Relaxed crystal structures

GdCu2Ge2 (I4/mmm), relaxed in r2SCAN:
{"group": "I4/mmm", "cell": {"a": 4.064, "c": 10.224}, "sites": [["Gd", "2a", 0, 0, 0], ["Cu", "4d", 0, 0.5, 0.25], ["Ge", "4e", 0, 0, 0.3793]]}

NpAu2Ge2 (I4/mmm), relaxed in r2SCAN:
{"group": "I4/mmm", "cell": {"a": 4.371, "c": 10.596}, "sites": [["Np", "2a", 0, 0, 0], ["Au", "4d", 0, 0.5, 0.25], ["Ge", "4e", 0, 0, 0.3854]]}

NpMn2Ge2 (I4/mmm), relaxed in r2SCAN:
{"group": "I4/mmm", "cell": {"a": 4.13, "c": 10.828}, "sites": [["Np", "2a", 0, 0, 0], ["Mn", "4d", 0, 0.5, 0.25], ["Ge", "4e", 0, 0, 0.3854]]}

NpFe2Ge2 (C2/m), relaxed in r2SCAN:
{"group": "C2/m", "cell": {"a": 11.134, "b": 4.016, "c": 4.061, "beta": 108.4}, "sites": [["Np", "2a", 0, 0, 0], ["Fe", "4i", 0.2482, 0, 0.8008], ["Ge", "4i", 0.38, 0, 0.4134]]}

YFe2Ge2 (I4/mmm), no spin, relaxed in r2SCAN:
{"group": "I4/mmm", "cell": {"a": 4.023, "c": 9.758}, "sites": [["Y", "2a", 0, 0, 0], ["Fe", "4d", 0, 0.5, 0.25], ["Ge", "4e", 0, 0, 0.3651]]}

NpRh2Ge2 (I4/mmm), relaxed in r2SCAN:
{"group": "I4/mmm", "cell": {"a": 4.133, "c": 10.483}, "sites": [["Np", "2a", 0, 0, 0], ["Rh", "4d", 0, 0.5, 0.25], ["Ge", "4e", 0, 0, 0.3762]]}
